Relaxed crystal structures

Na3CrF6 (P21/c), relaxed in PBE:
{"group": "P2_1/c", "cell": {"a": 5.555, "b": 5.787, "c": 9.745, "beta": 124.42}, "sites": [["Na", "2a", 0, 0, 0], ["Na", "4e", 0.2268, 0.0563, 0.7437], ["Cr", "2d", 0.5, 0, 0.5], ["F", "4e", 0.1658, 0.1781, 0.4487], ["F", "4e", 0.2594, 0.7249, 0.427], ["F", "4e", 0.3933, 0.0575, 0.2765]]}

KCrOF2 (P4/mmm), relaxed in PBE:
{"group": "P4/mmm", "cell": {"a": 4.226, "c": 3.698}, "sites": [["K", "1d", 0.5, 0.5, 0.5], ["Cr", "1a", 0, 0, 0], ["O", "1b", 0, 0, 0.5], ["F", "2f", 0, 0.5, 0]]}

KCrVF6 (F-43m), relaxed in PBE:
{"group": "F-43m", "cell": {"a": 8.013}, "sites": [["K", "4c", 0.25, 0.25, 0.25], ["Cr", "4a", 0, 0, 0], ["V", "4b", 0.5, 0.5, 0.5], ["F", "24f", 0.2423, 0, 0]]}

FeCrO3F3 (C2/m), relaxed in PBE:
{"group": "C2/m", "cell": {"a": 7.831, "b": 7.513, "c": 10.869, "beta": 101.64}, "sites": [["Fe", "4e", 0.25, 0.25, 0], ["F", "4g", 0, 0.24, 0], ["F", "4i", 0.2459, 0, 0.9493], ["O", "8j", 0.3031, 0.178, 0.1769], ["Cr", "4i", 0.3265, 0, 0.2683], ["O", "4i", 0.5147, 0, 0.353], ["F", "4i", 0.172, 0, 0.3607]]}

Fe3Cr2O7F7 (Cm), relaxed in PBE:
{"group": "Cm", "cell": {"a": 13.007, "b": 7.14, "c": 9.268, "beta": 108.02}, "sites": [["Fe", "2a", 0.5, 0, 0], ["Fe", "4b", 0.7528, 0.233, -0.0024], ["O", "2a", 0.776, 0, 0.9526], ["F", "4b", 0.5933, 0.1916, 0.9584], ["F", "2a", 0.2256, 0, 0.03], ["F", "4b", 0.4086, 0.1906, 0.0461], ["O", "2a", 0.5968, 0, 0.2239], ["O", "4b", 0.7705, 0.1821, 0.2184], ["Cr", "2a", 0.7285, 0, 0.2907], ["F", "2a", 0.7766, 0, 0.4862], ["O", "2a", 0.4053, 0, 0.7814], ["O", "4b", 0.2281, 0.1834, 0.7723], ["Cr", "2a", 0.2732, 0, 0.7079], ["F", "2a", 0.2337, 0, 0.5121]]}

Fe3Cr2O7F7 (P-1), relaxed in PBE:
{"group": "P-1", "cell": {"a": 5.376, "b": 8.462, "c": 6.776, "alpha": 105.22, "beta": 101.93, "gamma": 74.87}, "sites": [["Fe", "1a", 0, 0, 0], ["Fe", "2i", 0.3334, 0.3409, 0.9743], ["O", "1e", 0.5, 0.5, 0], ["F", "1c", 0, 0.5, 0], ["F", "2i", 0.1358, 0.1552, 0.909], ["F", "2i", 0.6529, 0.154, 0.9845], ["O", "2i", 1.1088, 0.1199, 0.2926], ["O", "2i", 0.3438, 0.3593, 0.2896], ["Cr", "2i", 0.3306, 0.2247, 0.4181], ["O", "2i", 1.2671, 0.3175, 0.6493], ["F", "2i", 0.3666, -0.0918, 0.5668]]}

CsNiCrF6 (Imma), relaxed in PBE:
{"group": "Imma", "cell": {"a": 7.371, "b": 7.343, "c": 10.429}, "sites": [["Cs", "4e", 0, 0.25, 0.6306], ["Ni", "4a", 0, 0, 0], ["Cr", "4c", 0.25, 0.25, 0.25], ["F", "4e", 0, 0.25, 0.9246], ["F", "4e", 0, 0.25, 0.3118], ["F", "16j", 0.2022, 0.0626, 0.1271]]}
